Relaxed point defects in CdHg2S4Na2 (Pbcn)

Each is one defect in a periodic cell, named by the atoms that it adds and removes. Nearby atoms may have rearranged, and its site needn't be the most stable one. Unless it was free, the lattice is the bulk crystal's, which may come from another functional.

Na in place of one Cd atom (Cd15Hg32Na33S64, charge -1), relaxed in r2SCAN+rVV10:
144
Lattice="-9.6735 0 12.7511 -9.6735 0 -12.7511 -9.6735 -13.2856 0" pbc="T T T"
Na -13.309 -5.076 -12.643
Hg -16.045 -5.837 -9.764
Hg -17.829 -9.188 -9.736
Na -19.336 -12.522 -9.551
Cd -14.532 -9.143 -9.56
Hg -12.977 -5.845 -9.362
Hg -11.19 -2.496 -9.347
S -18.014 -10.775 -7.968
S -15.743 -7.463 -8.016
S -13.327 -4.014 -7.846
S -11.051 -0.717 -7.764
Na -15.71 -11.687 -6.497
Na -18.118 -8.411 -6.481
Na -15.695 -5.074 -6.469
Na -8.521 -1.722 -6.499
Na -20.485 -11.482 -6.364
Na -13.31 -8.166 -6.295
Na -10.872 -4.839 -6.296
Na -13.332 -1.559 -6.283
S -18.13 -12.604 -4.882
S -15.709 -9.267 -4.885
S -18.141 -5.975 -4.919
S -8.469 -5.956 -4.894
S -15.719 -2.63 -4.898
S -6.056 -2.644 -4.89
S -22.896 -12.411 -4.717
S -13.239 -12.418 -4.719
S -20.62 -9.1 -4.723
S -10.953 -9.094 -4.721
S -13.227 -5.766 -4.717
S -10.953 -2.471 -4.683
Hg -17.808 -10.746 -3.385
Hg -16.043 -7.424 -3.377
Hg -17.829 -4.121 -3.418
Hg -8.131 -4.107 -3.384
Hg -16.051 -0.788 -3.374
Hg -6.372 -0.784 -3.389
Cd -24.185 -10.773 -3.187
Cd -14.51 -10.767 -3.185
Cd -9.671 -7.451 -3.181
Cd -19.348 -7.448 -3.194
Cd -14.511 -4.121 -3.186
Cd -9.666 -0.808 -3.175
Hg -20.883 -10.766 -3.007
Hg -11.215 -10.749 -2.99
Hg -12.976 -7.426 -2.996
Hg -11.194 -4.123 -2.954
Hg -12.97 -0.789 -2.999
Hg -3.301 -0.783 -2.983
S -25.472 -12.41 -1.655
S -15.781 -12.418 -1.653
S -18.067 -9.091 -1.653
S -15.791 -5.766 -1.654
S -18.068 -2.469 -1.689
S -8.399 -9.102 -1.65
S -6.108 -5.785 -1.646
S -8.384 -2.46 -1.643
S -20.555 -12.596 -1.473
S -10.892 -12.604 -1.49
S -22.969 -9.278 -1.481
S -13.307 -9.268 -1.485
S -20.552 -5.954 -1.48
S -10.876 -5.979 -1.453
S -13.302 -2.63 -1.474
S -3.617 -2.643 -1.483
Na -18.145 -11.499 -0.076
Na -15.705 -8.166 -0.079
Na -6.026 -8.2 -0.073
Na -8.469 -4.874 -0.071
Na -18.145 -4.839 -0.08
Na -15.687 -1.56 -0.092
Na -6.01 -1.524 -0.068
Na -8.536 -11.484 -0.01
Na -23.004 -11.722 0.1
Na -13.306 -11.688 0.122
Na -20.529 -8.403 0.087
Na -10.894 -8.419 0.109
Na -13.311 -5.086 0.083
Na -10.851 -1.752 0.102
Na -20.489 -1.726 0.122
S -17.965 -0.716 1.391
S -25.367 -10.629 1.472
S -15.734 -10.62 1.476
S -18.142 -7.305 1.477
S -8.442 -7.327 1.495
S -15.686 -4.017 1.468
S -6.043 -3.981 1.481
S -8.458 -0.661 1.48
S -20.617 -10.807 1.649
S -10.997 -10.784 1.599
S -13.27 -7.467 1.639
S -3.568 -0.834 1.633
S -22.893 -7.495 1.655
S -10.943 -4.17 1.655
S -20.613 -4.144 1.662
S -13.231 -0.849 1.663
Hg -25.838 -12.496 2.964
Hg -15.972 -12.47 2.992
Hg -17.804 -9.157 2.989
Hg -16.039 -5.846 2.985
Hg -17.821 -2.498 2.971
Hg -8.124 -2.505 2.997
Cd -19.345 -12.458 3.187
Cd -14.483 -9.145 3.184
Cd -19.344 -5.805 3.188
Cd -9.672 -5.834 3.187
Cd -14.544 -2.49 3.189
Cd -4.797 -2.489 3.183
Hg -22.717 -12.47 3.383
Hg -12.847 -12.497 3.408
Hg -20.884 -9.158 3.385
Hg -11.186 -9.19 3.362
Hg -12.973 -5.838 3.386
Hg -11.218 -2.507 3.378
S -18.073 -10.807 4.724
S -15.796 -7.495 4.719
S -8.4 -4.168 4.718
S -18.074 -4.145 4.714
S -15.773 -0.833 4.738
S -6.113 -0.849 4.711
S -22.956 -10.62 4.898
S -13.325 -10.631 4.903
S -20.547 -7.306 4.897
S -10.899 -7.326 4.879
S -13.301 -3.982 4.893
S -10.886 -0.662 4.894
Na -15.689 -11.723 6.275
Na -18.162 -8.404 6.287
Na -15.703 -5.079 6.271
Na -8.495 -1.751 6.274
Na -13.311 -8.197 6.446
Na -10.878 -4.872 6.446
Na -13.337 -1.525 6.445
Na -20.548 -11.5 6.451
S -18.141 -12.596 7.85
S -15.723 -9.278 7.856
S -13.238 -5.784 8.024
S -10.964 -2.459 8.02
Hg -17.813 -10.766 9.384
Hg -16.048 -7.437 9.375
Cd -14.511 -4.133 9.565
Cd -9.682 -0.807 9.552
Hg -12.971 -7.436 9.752
Hg -11.219 -4.107 9.759
